Relaxed surfaces of BiSbO4 (C2/c)

Miller indices refer to the conventional cell with roughly a = 11.8 Å, b = 4.9 Å, c = 5.5 Å, beta = 101.1°. A slab's termination, or an adsorbate's site, needn't be the most stable one. Unless it was free, the lattice is the bulk crystal's, which may come from another functional.

A (100) slab (4 Bi, 16 O and 4 Sb atoms), relaxed in r2SCAN:
24
Lattice="4.9168 0 0 0 5.5066 0 0 0 26.1059" pbc="T T F"
Bi 3.869 4.229 7.863
O 3.033 2.318 8.309
O 2.016 4.971 8.416
O 4.596 0.292 9.49
O 0.165 3.259 9.48
Sb 3.634 1.957 10.107
Sb 1.275 4.782 10.193
O 2.187 0.864 10.901
O 2.665 3.545 10.908
O 4.476 1.697 11.87
O 0.496 4.491 11.981
Bi 1.159 2.574 12.992
Bi 3.758 5.326 13.114
O 4.421 3.409 14.125
O 0.441 0.697 14.236
O 2.73 1.53 15.205
O 2.252 4.356 15.198
Sb 3.641 3.118 15.912
Sb 1.282 0.436 15.999
O 0.321 2.102 16.616
O 4.752 4.641 16.626
O 2.901 2.929 17.69
O 1.883 0.075 17.797
Bi 1.048 3.671 18.243

A (100) slab with OH added as an adsorbate (8 Bi, 1 H, 33 O and 8 Sb atoms, net moment 1 μB), relaxed in r2SCAN with the first 26 atoms held:
50
Lattice="4.9168 5.5066 0 -4.9168 5.5066 0 0 0 26.1059" pbc="T T F"
Bi -1.048 4.229 6.613
Bi -1.048 9.736 6.613
O -1.883 2.318 7.059
O -1.883 7.825 7.059
O -2.901 4.971 7.166
O 2.016 4.971 7.166
O 0.165 3.259 8.23
O -0.321 5.798 8.24
O 4.596 5.798 8.24
O 0.165 8.765 8.23
Sb -1.282 1.957 8.857
Sb -3.641 4.782 8.943
Sb 1.275 4.782 8.943
Sb -1.282 7.464 8.857
O -2.252 3.545 9.658
O 2.665 3.545 9.658
O -2.73 6.371 9.651
O 2.187 6.371 9.651
O -0.441 1.697 10.62
O -0.441 7.203 10.62
O 0.496 4.491 10.731
O 0.496 9.997 10.731
Bi 1.159 2.574 11.742
Bi 1.159 8.081 11.742
Bi -1.159 5.326 11.864
Bi 3.758 5.326 11.864
O -0.43 3.451 12.93
O -0.493 8.927 12.878
O 0.433 0.681 12.979
O 0.425 6.244 12.98
O 2.314 4.47 13.941
O -2.566 4.459 13.994
O -2.271 7.107 13.964
O 2.666 7.209 14.012
Sb -1.319 8.653 14.635
Sb 1.271 5.997 14.742
Sb -1.158 3.203 14.76
Sb -3.67 5.947 14.763
O 0.232 7.614 15.378
O -0.186 10.147 15.398
O 0.227 1.97 15.468
O -0.019 4.685 15.468
O -1.994 8.475 16.444
O -2.101 3.281 16.511
O 2.058 5.971 16.521
O -3.023 5.459 16.613
Bi 0.734 9.103 17.08
Bi 1.713 4.212 17.546
H 3.691 5.7 18.196
O 3.59 4.782 18.486

A (100) slab (8 Bi, 32 O and 8 Sb atoms), relaxed in r2SCAN with the first 26 atoms held:
48
Lattice="4.9168 5.5066 0 -4.9168 5.5066 0 0 0 26.1059" pbc="T T F"
Bi -1.048 4.229 6.613
Bi -1.048 9.736 6.613
O -1.883 2.318 7.059
O -1.883 7.825 7.059
O -2.901 4.971 7.166
O 2.016 4.971 7.166
O 0.165 3.259 8.23
O -0.321 5.798 8.24
O 4.596 5.798 8.24
O 0.165 8.765 8.23
Sb -1.282 1.957 8.857
Sb -3.641 4.782 8.943
Sb 1.275 4.782 8.943
Sb -1.282 7.464 8.857
O -2.252 3.545 9.658
O 2.665 3.545 9.658
O -2.73 6.371 9.651
O 2.187 6.371 9.651
O -0.441 1.697 10.62
O -0.441 7.203 10.62
O 0.496 4.491 10.731
O 0.496 9.997 10.731
Bi 1.159 2.574 11.742
Bi 1.159 8.081 11.742
Bi -1.159 5.326 11.864
Bi 3.758 5.326 11.864
O -0.496 3.409 12.874
O -0.496 8.915 12.874
O 0.442 0.696 12.985
O 0.442 6.203 12.985
O -2.662 4.356 13.946
O 2.254 4.357 13.947
O -2.185 7.036 13.953
O 2.731 7.036 13.953
Sb -1.274 3.118 14.661
Sb -3.632 5.943 14.747
Sb 1.284 5.943 14.747
Sb -1.274 8.625 14.661
O 0.322 2.102 15.365
O -0.164 4.641 15.375
O 0.322 7.608 15.366
O -0.163 10.148 15.375
O -2.015 2.927 16.438
O -2.015 8.435 16.439
O -3.029 5.581 16.544
O 1.886 5.581 16.546
Bi 1.049 3.671 16.992
Bi 1.05 9.178 16.992

A (100) slab (8 Bi, 32 O and 8 Sb atoms), relaxed in HSE06+D4 with the first 26 atoms held:
48
Lattice="4.9168 5.5066 0 -4.9168 5.5066 0 0 0 26.1059" pbc="T T F"
Bi -1.048 4.229 6.613
Bi -1.048 9.736 6.613
O -1.883 2.318 7.059
O -1.883 7.825 7.059
O -2.901 4.971 7.166
O 2.016 4.971 7.166
O 0.165 3.259 8.23
O -0.321 5.798 8.24
O 4.596 5.798 8.24
O 0.165 8.765 8.23
Sb -1.282 1.957 8.857
Sb -3.641 4.782 8.943
Sb 1.275 4.782 8.943
Sb -1.282 7.464 8.857
O -2.252 3.545 9.658
O 2.665 3.545 9.658
O -2.73 6.371 9.651
O 2.187 6.371 9.651
O -0.441 1.697 10.62
O -0.441 7.203 10.62
O 0.496 4.491 10.731
O 0.496 9.997 10.731
Bi 1.159 2.574 11.742
Bi 1.159 8.081 11.742
Bi -1.159 5.326 11.864
Bi 3.758 5.326 11.864
O -0.494 3.408 12.85
O -0.494 8.915 12.85
O 0.438 0.695 12.964
O 0.438 6.201 12.964
O -2.647 4.367 13.916
O 2.27 4.367 13.916
O -2.198 7.045 13.921
O 2.719 7.045 13.921
Sb -1.273 3.115 14.619
Sb -1.273 8.621 14.619
Sb -3.632 5.942 14.706
Sb 1.285 5.942 14.706
O 0.312 2.092 15.317
O -0.146 4.624 15.318
O 0.312 7.598 15.317
O -0.146 10.131 15.318
O -2.024 2.941 16.379
O -2.024 8.447 16.379
O -3.042 5.577 16.493
O 1.875 5.577 16.493
Bi 1.047 3.673 16.922
Bi 1.047 9.179 16.922
